Relaxed structures: Fm-3m LaP(100) on F-43m TiPtGe(110)

4 cells of LaP(100) on 3 of TiPtGe(110), with [001] along [001]; the film is strained by +4.1% and −1.9% in the plane and +0.2% along its normal. The learned potential PET-MAD placed the film on the substrate, for up to three pairs of terminations. DFT then relaxed up to 6 Å on each side of the interface, with the rest of the substrate held and the rest of the film rigid, and the same atoms of each slab alone.

The interface (33 Ge, 32 La, 32 P, 33 Pt and 33 Ti atoms), relaxed in r2SCAN+rVV10:
163
Lattice="0 5.937 0 -12.5942 0 0 0 0 60.48" pbc="T T F"
Ge -8.395 2.986 7.939
Ge -4.197 2.986 7.939
Ge 0.001 2.986 7.939
Ti -12.592 5.911 8.032
Ti -8.394 5.911 8.032
Ti -4.196 5.911 8.032
Pt -10.494 4.435 8.105
Pt -6.296 4.435 8.105
Pt -2.098 4.435 8.105
Ge -10.494 0.022 10.1
Ge -6.296 0.022 10.1
Ge -2.098 0.022 10.1
Pt -8.398 1.472 10.096
Pt -4.2 1.472 10.096
Pt -0.002 1.472 10.096
Ti -10.494 2.956 10.061
Ti -6.296 2.956 10.061
Ti -2.098 2.956 10.061
Ti -8.395 0.004 12.18
Ti -4.197 0.004 12.18
Ti 0.001 0.004 12.18
Ge -8.396 2.973 12.18
Ge -4.198 2.973 12.18
Ge 0 2.973 12.18
Pt -10.497 4.459 12.165
Pt -6.299 4.459 12.165
Pt -2.1 4.459 12.165
Ge -10.495 0 14.264
Ge -6.297 0 14.264
Ge -2.099 0 14.264
Pt -8.396 1.484 14.264
Pt -4.198 1.484 14.264
Pt 0 1.484 14.264
Ti -10.495 2.969 14.264
Ti -6.297 2.969 14.264
Ti -2.099 2.969 14.264
Ti -8.396 0 16.363
Ti -4.198 0 16.363
Ti 0 0 16.363
Ge -8.396 2.969 16.363
Ge -4.198 2.969 16.363
Ge 0 2.969 16.363
Pt -10.495 4.453 16.363
Pt -6.297 4.453 16.363
Pt -2.099 4.453 16.363
Ge -10.495 0 18.462
Ge -6.297 0 18.462
Ge -2.099 0 18.462
Pt -8.396 1.484 18.462
Pt -4.198 1.484 18.462
Pt 0 1.484 18.462
Ti -10.495 2.969 18.462
Ti -6.297 2.969 18.462
Ti -2.099 2.969 18.462
Ti -8.396 0 20.561
Ti -4.198 0 20.561
Ti 0 0 20.561
Ge -8.396 2.969 20.561
Ge -4.198 2.969 20.561
Ge 0 2.969 20.561
Pt -10.495 4.453 20.561
Pt -6.297 4.453 20.561
Pt -2.099 4.453 20.561
Ge -10.495 0 22.66
Ge -6.297 0 22.66
Ge -2.099 0 22.66
Pt -8.396 1.484 22.66
Pt -4.198 1.484 22.66
Pt 0 1.484 22.66
Ti -10.495 2.969 22.66
Ti -6.297 2.969 22.66
Ti -2.099 2.969 22.66
Ge -8.416 2.989 24.731
Ge -4.179 2.989 24.731
Pt -6.298 4.461 24.714
Ti -8.408 5.933 24.737
Ti -4.187 5.932 24.736
Ti 0 0.035 24.8
Ge 0 2.979 24.776
Pt -10.513 4.471 24.79
Pt -2.082 4.471 24.79
Ge -6.298 0.09 26.731
Pt -8.425 1.486 26.791
Pt -4.171 1.486 26.789
Ti -6.298 2.952 26.766
Ge -10.482 0.02 26.913
Ge -2.114 0.02 26.912
Pt -0.001 1.535 26.918
Ti -10.476 3.029 26.933
Ti -2.121 3.029 26.932
Pt -6.299 4.537 28.681
Ge -8.305 2.973 28.861
Ge -4.292 2.971 28.859
Ti -8.305 0.096 28.982
Ti -4.29 0.093 28.978
Ti -0.002 0.125 28.978
Ge -0.002 3.096 28.967
Pt -10.474 4.582 29.063
Pt -2.124 4.58 29.062
P -0.005 1.685 31.005
P -9.508 4.957 31.355
P -3.096 4.96 31.352
P -6.309 1.497 31.479
La -9.519 1.945 31.475
La -3.087 1.947 31.476
La -6.302 4.572 31.583
La -0.004 4.723 31.682
La -6.3 1.805 34.444
P -9.488 1.888 34.436
P -3.121 1.887 34.437
La -0.004 1.865 34.533
La -9.444 4.845 34.459
P -6.304 4.768 34.481
La -3.157 4.844 34.459
P -0.008 4.83 34.505
La -9.451 1.854 37.459
P -6.303 1.854 37.459
La -3.154 1.854 37.459
P -0.006 1.854 37.459
P -9.451 4.823 37.459
La -6.303 4.823 37.459
P -3.154 4.823 37.459
La -0.006 4.823 37.459
P -9.451 1.854 40.489
La -6.303 1.854 40.489
P -3.154 1.854 40.489
La -0.006 1.854 40.489
La -9.451 4.823 40.489
P -6.303 4.823 40.489
La -3.154 4.823 40.489
P -0.006 4.823 40.489
La -9.451 1.854 43.519
P -6.303 1.854 43.519
La -3.154 1.854 43.519
P -0.006 1.854 43.519
P -9.451 4.823 43.519
La -6.303 4.823 43.519
P -3.154 4.823 43.519
La -0.006 4.823 43.519
P -9.451 1.854 46.549
La -6.303 1.854 46.549
P -3.154 1.854 46.549
La -0.006 1.854 46.549
La -9.451 4.823 46.549
P -6.303 4.823 46.549
La -3.154 4.823 46.549
P -0.006 4.823 46.549
La -9.443 1.86 49.529
La -3.146 1.86 49.529
La -12.591 4.829 49.529
La -6.294 4.829 49.529
P -6.309 1.861 49.554
P -0.012 1.861 49.554
P -9.457 4.83 49.554
P -3.16 4.83 49.554
P -9.447 1.865 52.519
La -6.298 1.865 52.458
P -3.15 1.865 52.519
La -0.001 1.865 52.458
La -9.446 4.833 52.458
P -6.299 4.833 52.519
La -3.149 4.833 52.458
P -0.001 4.833 52.519

The strained slab of Fm-3m LaP(100) alone (32 La and 32 P atoms), relaxed in r2SCAN+rVV10:
64
Lattice="0 5.937 0 -12.5942 0 0 0 0 34.56" pbc="T T F"
La -9.451 1.986 6.786
P -6.302 1.987 6.758
La -3.154 1.986 6.786
P -0.005 1.987 6.758
P -9.451 4.955 6.758
La -6.302 4.955 6.786
P -3.154 4.955 6.758
La -0.005 4.955 6.786
P -9.452 1.985 9.715
La -6.302 1.985 9.715
P -3.155 1.985 9.715
La -0.005 1.985 9.715
La -9.451 4.953 9.715
P -6.303 4.953 9.715
La -3.154 4.953 9.715
P -0.006 4.953 9.715
La -9.452 1.982 12.735
P -6.304 1.982 12.735
La -3.155 1.982 12.735
P -0.007 1.982 12.735
P -9.452 4.95 12.735
La -6.304 4.95 12.735
P -3.155 4.95 12.735
La -0.007 4.95 12.735
P -9.452 1.982 15.765
La -6.304 1.982 15.765
P -3.155 1.982 15.765
La -0.007 1.982 15.765
La -9.452 4.95 15.765
P -6.304 4.95 15.765
La -3.155 4.95 15.765
P -0.007 4.95 15.765
La -9.452 1.982 18.795
P -6.304 1.982 18.795
La -3.155 1.982 18.795
P -0.007 1.982 18.795
P -9.452 4.95 18.795
La -6.304 4.95 18.795
P -3.155 4.95 18.795
La -0.007 4.95 18.795
P -9.452 1.982 21.825
La -6.304 1.982 21.825
P -3.155 1.982 21.825
La -0.007 1.982 21.825
La -9.452 4.95 21.825
P -6.304 4.95 21.825
La -3.155 4.95 21.825
P -0.007 4.95 21.825
La -9.444 1.988 24.805
P -6.31 1.989 24.829
La -3.147 1.988 24.805
P -0.013 1.989 24.829
La -12.592 4.956 24.805
P -9.458 4.957 24.829
La -6.295 4.956 24.805
P -3.161 4.957 24.829
La -6.299 1.992 27.734
La -0.002 1.992 27.734
La -9.447 4.96 27.734
La -3.15 4.96 27.734
P -9.448 1.992 27.794
P -3.151 1.992 27.794
P -6.3 4.961 27.794
P -0.003 4.961 27.794
